Relaxed surfaces of GeO2 (P42/mnm)

Miller indices refer to the conventional cell with roughly a = 4.4 Å, c = 2.9 Å. A slab's termination, or an adsorbate's site, needn't be the most stable one. Unless it was free, the lattice is the bulk crystal's, which may come from another functional.

A (100) slab with CO added as an adsorbate (1 C, 16 Ge and 33 O atoms), relaxed in r2SCAN with the first 16 atoms held:
50
Lattice="5.7402 4.4106 0 -5.7402 4.4106 0 0 0 22.2271" pbc="T T F"
O -4.311 3.741 5.592
O -1.441 3.74 5.592
O 1.43 3.741 5.592
O 4.3 3.74 5.591
Ge -2.875 4.272 6.558
Ge -0.006 4.272 6.558
Ge 2.865 4.272 6.558
Ge -0.005 8.682 6.558
O -4.311 5.355 7.327
O -1.441 5.356 7.326
O 1.429 5.356 7.326
O 4.299 5.356 7.327
O -2.876 3.073 7.949
O -0.006 3.073 7.95
O 2.864 3.073 7.95
O -0.006 7.484 7.95
Ge -1.443 2.145 8.758
Ge 1.429 2.143 8.753
Ge -1.439 6.556 8.758
Ge 1.429 6.555 8.758
O -0.006 1.282 9.595
O -2.876 5.693 9.594
O -0.003 5.687 9.594
O 2.861 5.687 9.594
O -4.311 3.491 10.135
O -1.448 3.484 10.132
O 1.429 3.475 10.135
O 4.306 3.484 10.132
Ge -0.009 4.336 10.964
Ge 2.867 4.336 10.964
Ge -2.886 4.366 10.977
Ge 0.004 8.776 10.977
O -4.311 5.295 11.8
O -1.434 5.273 11.767
O 1.429 5.261 11.778
O 4.292 5.273 11.767
O -2.878 3.145 12.394
O -0.022 3.142 12.406
O 2.88 3.142 12.406
O -0.004 7.555 12.394
Ge 1.429 6.489 13.139
Ge -1.446 2.05 13.153
Ge 1.429 2.123 13.232
Ge -1.436 6.461 13.152
O -0.036 1.482 14.12
O -2.847 5.893 14.12
O 0.006 5.943 14.126
O 2.852 5.942 14.126
C 1.429 3.618 15.04
O 1.43 3.935 16.116

A (100) slab with H2O added as an adsorbate (16 Ge, 2 H and 33 O atoms), relaxed in r2SCAN with the first 16 atoms held:
51
Lattice="5.7402 4.4106 0 -5.7402 4.4106 0 0 0 22.2271" pbc="T T F"
O -4.311 3.741 5.592
O -1.441 3.74 5.592
O 1.43 3.741 5.592
O 4.3 3.74 5.591
Ge -2.875 4.272 6.558
Ge -0.006 4.272 6.558
Ge 2.865 4.272 6.558
Ge -0.005 8.682 6.558
O -4.311 5.355 7.327
O -1.441 5.356 7.326
O 1.429 5.356 7.326
O 4.299 5.356 7.327
O -2.876 3.073 7.949
O -0.006 3.073 7.95
O 2.864 3.073 7.95
O -0.006 7.484 7.95
Ge 1.425 2.142 8.747
Ge -1.446 2.145 8.762
Ge -1.432 6.559 8.759
Ge 1.429 6.556 8.761
O -0.008 1.286 9.595
O -2.875 5.704 9.594
O 0.004 5.683 9.598
O 2.856 5.681 9.602
O -4.315 3.506 10.124
O -1.456 3.485 10.13
O 4.321 3.486 10.134
O 1.423 3.459 10.15
Ge -0.016 4.315 10.963
Ge 2.873 4.311 10.96
Ge -2.908 4.407 10.976
Ge 0.025 8.789 10.995
O 1.429 5.208 11.813
O -4.321 5.316 11.833
O -1.416 5.255 11.76
O 4.289 5.259 11.767
O -2.908 3.129 12.325
O -0.067 3.088 12.441
O 2.934 3.12 12.395
O 0.007 7.533 12.405
Ge -1.503 2.095 13.059
Ge 1.428 6.484 13.139
Ge -1.415 6.428 13.155
Ge 1.522 2.27 13.386
O -0.115 1.277 14.08
O -2.791 5.79 14.087
O 0.03 5.903 14.131
O 2.879 6.041 14.144
H 0.735 4.127 14.587
O 1.343 3.389 14.751
H -0.166 1.491 15.023

A (100) slab with H2O added as an adsorbate (16 Ge, 2 H and 33 O atoms), relaxed in r2SCAN with the first 16 atoms held:
51
Lattice="5.7402 4.4106 0 -5.7402 4.4106 0 0 0 22.2271" pbc="T T F"
O -4.311 3.741 5.592
O -1.441 3.74 5.592
O 1.43 3.741 5.592
O 4.3 3.74 5.591
Ge -2.875 4.272 6.558
Ge -0.006 4.272 6.558
Ge 2.865 4.272 6.558
Ge -0.005 8.682 6.558
O -4.311 5.355 7.327
O -1.441 5.356 7.326
O 1.429 5.356 7.326
O 4.299 5.356 7.327
O -2.876 3.073 7.949
O -0.006 3.073 7.95
O 2.864 3.073 7.95
O -0.006 7.484 7.95
Ge 1.429 6.553 8.75
Ge -1.437 2.145 8.759
Ge 1.429 2.143 8.759
Ge -1.445 6.556 8.759
O -0.003 1.271 9.591
O -2.879 5.681 9.591
O -0.004 5.695 9.594
O 2.863 5.695 9.594
O -4.311 3.47 10.13
O -1.421 3.483 10.134
O 1.429 3.486 10.15
O 4.279 3.483 10.134
Ge -2.869 4.321 10.955
Ge 0.015 4.384 10.987
Ge 2.843 4.384 10.988
Ge -0.013 8.732 10.955
O -4.311 5.251 11.768
O -1.45 5.272 11.758
O 1.429 5.301 11.826
O 4.308 5.271 11.758
O -2.843 3.138 12.398
O -0.006 3.145 12.413
O 2.864 3.144 12.413
O -0.039 7.549 12.398
Ge -1.444 2.039 13.14
Ge 1.429 2.091 13.099
Ge -1.438 6.449 13.14
Ge 1.429 6.595 13.333
O 0.018 1.488 14.099
O -2.901 5.898 14.099
O -0.058 5.889 14.128
O 2.915 5.889 14.128
H -5.081 4.288 14.591
H -3.541 4.288 14.59
O -4.311 3.674 14.667

A (100) slab (16 Ge and 32 O atoms), relaxed in r2SCAN with the first 16 atoms held:
48
Lattice="5.7402 4.4106 0 -5.7402 4.4106 0 0 0 22.2271" pbc="T T F"
O -4.311 3.741 5.592
O -1.441 3.74 5.592
O 1.43 3.741 5.592
O 4.3 3.74 5.591
Ge -2.875 4.272 6.558
Ge -0.006 4.272 6.558
Ge 2.865 4.272 6.558
Ge -0.005 8.682 6.558
O -4.311 5.355 7.327
O -1.441 5.356 7.326
O 1.429 5.356 7.326
O 4.299 5.356 7.327
O -2.876 3.073 7.949
O -0.006 3.073 7.95
O 2.864 3.073 7.95
O -0.006 7.484 7.95
Ge -1.441 2.145 8.757
Ge 1.429 2.144 8.756
Ge -1.441 6.555 8.757
Ge 1.429 6.555 8.756
O -0.006 1.281 9.595
O -2.876 5.691 9.595
O -0.006 5.691 9.595
O 2.864 5.691 9.595
O -4.311 3.485 10.133
O -1.441 3.485 10.132
O 1.429 3.486 10.132
O 4.3 3.485 10.132
Ge -2.876 4.35 10.97
Ge -0.006 4.35 10.97
Ge 2.864 4.35 10.97
Ge -0.006 8.76 10.971
O -4.311 5.278 11.779
O -1.441 5.278 11.778
O 1.429 5.279 11.777
O 4.299 5.278 11.778
O -2.876 3.151 12.402
O -0.006 3.151 12.4
O 2.864 3.151 12.401
O -0.006 7.561 12.402
Ge -1.442 2.067 13.169
Ge 1.429 2.066 13.169
Ge -1.441 6.477 13.169
Ge 1.429 6.476 13.169
O -0.007 1.537 14.136
O -2.876 5.947 14.136
O -0.006 5.947 14.136
O 2.864 5.946 14.135
